Relaxed crystal structures

BaCu5ZnP2 (P4/mmm), relaxed in r2SCAN:
{"group": "P4/mmm", "cell": {"a": 4.025, "c": 8.989}, "sites": [["Ba", "1a", 0, 0, 0], ["Cu", "1d", 0.5, 0.5, 0.5], ["Cu", "4i", 0, 0.5, 0.3285], ["Zn", "1b", 0, 0, 0.5], ["P", "2h", 0.5, 0.5, 0.2078]]}

BaNiZnP4 (I-4m2), relaxed in r2SCAN:
{"group": "I-4m2", "cell": {"a": 6.592, "c": 6.118}, "sites": [["Ba", "2a", 0, 0, 0], ["Zn", "2c", 0, 0.5, 0.25], ["Ni", "2d", 0, 0.5, 0.75], ["P", "8i", 0.2413, 0, 0.4824]]}

Li7BaZn (P4/mmm), relaxed in r2SCAN:
{"group": "P4/mmm", "cell": {"a": 4.702, "c": 10.149}, "sites": [["Ba", "1a", 0, 0, 0], ["Li", "1d", 0.5, 0.5, 0.5], ["Li", "4i", 0, 0.5, 0.346], ["Zn", "1b", 0, 0, 0.5], ["Li", "2h", 0.5, 0.5, 0.1623]]}

Li6BaZn2 (P-3m1), relaxed in r2SCAN:
{"group": "P-3m1", "cell": {"a": 4.458, "c": 11.802}, "sites": [["Ba", "1a", 0, 0, 0], ["Li", "2d", "1/3", "2/3", 0.2314], ["Li", "2d", "2/3", "1/3", 0.3132], ["Li", "2c", 0, 0, 0.3929], ["Zn", "2d", "1/3", "2/3", 0.467]]}

Li5BaZn4 (R-3m), relaxed in r2SCAN:
{"group": "R-3m", "cell": {"a": 4.333, "c": 37.411}, "sites": [["Ba", "3a", 0, 0, 0], ["Li", "6c", 0, 0, 0.2595], ["Li", "6c", 0, 0, 0.4301], ["Li", "3b", 0, 0, 0.5], ["Zn", "6c", 0, 0, 0.1213], ["Zn", "6c", 0, 0, 0.1908]]}

Li7BaZn4 (P-3m1), relaxed in r2SCAN:
{"group": "P-3m1", "cell": {"a": 4.375, "c": 14.601}, "sites": [["Ba", "1a", 0, 0, 0], ["Li", "2d", "1/3", "2/3", 0.1876], ["Li", "2d", "2/3", "1/3", 0.2631], ["Li", "2c", 0, 0, 0.3222], ["Zn", "2d", "1/3", "2/3", 0.3828], ["Zn", "2d", "2/3", "1/3", 0.4395], ["Li", "1b", 0, 0, 0.5]]}

Li8BaZn (R-3m), relaxed in r2SCAN:
{"group": "R-3m", "cell": {"a": 4.786, "c": 36.784}, "sites": [["Ba", "3a", 0, 0, 0], ["Li", "6c", 0, 0, 0.2643], ["Li", "6c", 0, 0, 0.4262], ["Li", "6c", 0, 0, 0.1134], ["Li", "6c", 0, 0, 0.1869], ["Zn", "3b", 0, 0, 0.5]]}

Li6BaZn2 (R-3m), relaxed in r2SCAN:
{"group": "R-3m", "cell": {"a": 4.431, "c": 36.547}, "sites": [["Ba", "3a", 0, 0, 0], ["Li", "6c", 0, 0, 0.2556], ["Li", "6c", 0, 0, 0.1087], ["Li", "6c", 0, 0, 0.4651], ["Zn", "6c", 0, 0, 0.1783]]}

Li7BaZn2 (R3m), relaxed in r2SCAN:
{"group": "R3m", "cell": {"a": 4.509, "c": 38.174}, "sites": [["Ba", "3a", 0, 0, 0], ["Li", "3a", 0, 0, 0.7378], ["Li", "3a", 0, 0, 0.4297], ["Li", "3a", 0, 0, 0.1187], ["Zn", "3a", 0, 0, 0.8094], ["Zn", "3a", 0, 0, 0.4969], ["Li", "3a", 0, 0, 0.1841], ["Li", "3a", 0, 0, 0.8772], ["Li", "3a", 0, 0, 0.57], ["Li", "3a", 0, 0, 0.2639]]}

Li3BaZn (R-3m), relaxed in r2SCAN:
{"group": "R-3m", "cell": {"a": 4.46, "c": 47.123}, "sites": [["Ba", "6c", 0, 0, 0.1248], ["Li", "6c", 0, 0, 0.4007], ["Li", "6c", 0, 0, 0.2861], ["Li", "6c", 0, 0, 0.0268], ["Zn", "6c", 0, 0, 0.3413]]}

Li6BaZn2 (P4/mmm), relaxed in PBEsol:
{"group": "P4/mmm", "cell": {"a": 4.281, "c": 10.787}, "sites": [["Ba", "1a", 0, 0, 0], ["Zn", "1d", 0.5, 0.5, 0.5], ["Li", "4i", 0, 0.5, 0.3479], ["Zn", "1b", 0, 0, 0.5], ["Li", "2h", 0.5, 0.5, 0.17]]}

Li6BaZn2 (P4/mmm), relaxed in PBEsol:
{"group": "P4/mmm", "cell": {"a": 4.805, "c": 8.578}, "sites": [["Ba", "1a", 0, 0, 0], ["Li", "1d", 0.5, 0.5, 0.5], ["Li", "4i", 0, 0.5, 0.3118], ["Li", "1b", 0, 0, 0.5], ["Zn", "2h", 0.5, 0.5, 0.1513]]}

Li4BaZn4 (P-3m1), relaxed in PBEsol:
{"group": "P-3m1", "cell": {"a": 4.361, "c": 10.16}, "sites": [["Ba", "1a", 0, 0, 0], ["Li", "2d", "1/3", "2/3", 0.233], ["Zn", "2d", "2/3", "1/3", 0.277], ["Zn", "2c", 0, 0, 0.361], ["Li", "2d", "1/3", "2/3", 0.4722]]}

Li4BaZn4 (P-3m1), relaxed in PBEsol:
{"group": "P-3m1", "cell": {"a": 4.436, "c": 10.394}, "sites": [["Ba", "1a", 0, 0, 0], ["Zn", "2d", "1/3", "2/3", 0.229], ["Li", "2d", "2/3", "1/3", 0.2819], ["Li", "2c", 0, 0, 0.375], ["Zn", "2d", "1/3", "2/3", 0.4705]]}

Li6BaZn2 (P-3m1), relaxed in PBEsol:
{"group": "P-3m1", "cell": {"a": 4.391, "c": 11.649}, "sites": [["Ba", "1a", 0, 0, 0], ["Li", "2d", "1/3", "2/3", 0.2287], ["Li", "2d", "2/3", "1/3", 0.3132], ["Li", "2c", 0, 0, 0.3919], ["Zn", "2d", "1/3", "2/3", 0.4654]]}

Li4BaZn4 (P-3m1), relaxed in r2SCAN:
{"group": "P-3m1", "cell": {"a": 4.482, "c": 10.537}, "sites": [["Ba", "1a", 0, 0, 0], ["Zn", "2d", "1/3", "2/3", 0.2319], ["Li", "2d", "2/3", "1/3", 0.2842], ["Li", "2c", 0, 0, 0.3756], ["Zn", "2d", "1/3", "2/3", 0.47]]}

Li2BaZn2 (R-3m), relaxed in r2SCAN:
{"group": "R-3m", "cell": {"a": 4.458, "c": 43.571}, "sites": [["Ba", "6c", 0, 0, 0.1192], ["Zn", "6c", 0, 0, 0.2668], ["Zn", "6c", 0, 0, 0.325], ["Li", "6c", 0, 0, 0.3847], ["Li", "6c", 0, 0, 0.0301]]}
